Relaxed structures: Pm-3m SrTiO3(110) on Cmc21 Sr2Nb2O7(010)

1 cell of SrTiO3(110) on 1 of Sr2Nb2O7(010), with [001] along [100]; the film is strained by +3.5% and +1.5% in the plane and −1.3% along its normal. The learned potential PET-MAD placed the film on the substrate, for up to three pairs of terminations. DFT then relaxed up to 6 Å on each side of the interface, with the rest of the substrate held and the rest of the film rigid, and the same atoms of each slab alone.

The strained slab of Pm-3m SrTiO3(110) alone (21 O, 7 Sr and 7 Ti atoms), relaxed in r2SCAN+rVV10:
35
Lattice="3.9609 0 0 0 5.7132 0 0 0 32" pbc="T T F"
O 3.955 5.405 6.802
Ti 3.955 1.082 7.841
O 1.977 1.514 7.779
Sr 1.972 4.148 7.829
O 3.959 3.063 9.007
O 3.959 0.15 9.385
Ti 3.925 4.134 10.533
O 1.988 4.241 10.544
Sr 1.969 1.298 10.59
O 3.959 2.732 11.834
O 0.001 5.605 11.972
O 1.976 1.315 13.268
Ti 3.956 1.315 13.268
Sr 1.976 4.171 13.268
O 3.956 2.743 14.629
O 3.956 5.6 14.629
Sr 1.976 1.315 15.99
O 1.976 4.171 15.99
Ti 3.956 4.171 15.99
O 3.956 2.743 17.352
O 3.956 5.6 17.352
O 1.976 1.315 18.713
Ti 3.956 1.315 18.713
Sr 1.976 4.171 18.713
O 3.956 2.743 20.074
O 3.956 5.6 20.074
Sr 1.979 1.254 21.411
Ti 0.004 4.095 21.439
O 1.974 4.192 21.434
O 3.959 0.079 22.639
O 3.955 2.981 22.937
Sr 1.978 4.058 24.144
Ti 3.96 0.994 24.185
O 1.976 1.455 24.259
O 3.959 5.308 25.209
